Relaxed structures from a DFT study of the aqueous cleavage of the Sn-O bond of Sn(OH)3-OSn(OH)3 (a cluster model of SnO2) by OH⁻; 4 further explicit waters, hydrolysis

They can include metastable forms and fragments. Learned potentials proposed many of the starting structures.

The reactants' complex (15 H, 12 O and 2 Sn atoms, charge -1, singlet), relaxed in B3LYP-D4 in a continuum of water:
29
pbc="F F F"
O -1.776 2.668 0.215
Sn 0.059 2.068 -0.361
O 0.742 3.984 -0.232
O 0.701 1.777 -2.221
O -0.813 0.113 -0.375
Sn 0.01 -1.813 -0.795
O 1.937 -1.017 0.123
O -1.762 -2.531 -1.51
O -0.486 -2.272 1.142
O 1.175 -3.477 -1.063
O -2.655 0.536 1.744
O 1.268 1.319 1.101
O 0.589 -0.916 -2.552
O -0.226 -0.225 2.901
H -1.771 3.614 0.433
H 1.621 4.066 -0.635
H 0.682 0.803 -2.424
H 1.802 -0.117 0.553
H -1.869 -2.279 -2.44
H -0.051 -3.099 1.401
H 0.702 -4.116 -1.619
H -2.484 1.431 1.377
H -1.532 0.057 0.295
H -0.28 -1.024 2.314
H 1.929 1.965 1.398
H 0.335 0.391 2.381
H 1.377 -1.351 -2.913
H -1.866 0.342 2.302
H 2.639 -0.896 -0.538

The products' complex (15 H, 12 O and 2 Sn atoms, charge -1, singlet), relaxed in B3LYP-D4 in a continuum of water:
29
pbc="F F F"
O -0.783 3.73 0.544
Sn -0.261 2.15 -0.622
O -0.682 3.258 -2.232
O 0.401 0.6 -2.024
O -1.644 0.919 0.138
Sn 0.815 -1.924 0.871
O 1.673 -1.313 -0.928
O -0.098 -2.649 2.551
O 1.432 -0.265 1.84
O -0.954 -1.794 -0.146
O -1.495 -1.154 -2.719
O 1.618 1.931 0.085
O 1.905 -3.619 0.881
O -0.934 0.799 2.858
H -0.788 3.472 1.479
H -0.453 2.785 -3.048
H 0.974 -0.131 -1.574
H 2.621 -1.138 -0.824
H -0.66 -1.96 2.94
H 1.611 0.464 1.202
H -1.655 -2.247 0.348
H -2.401 -0.811 -2.747
H -1.435 -0.028 -0.044
H -0.046 0.431 2.639
H 1.834 2.671 0.676
H -1.337 0.886 1.966
H 2.476 -3.65 0.098
H -1.376 -1.495 -1.794
H -0.359 0.081 -2.412
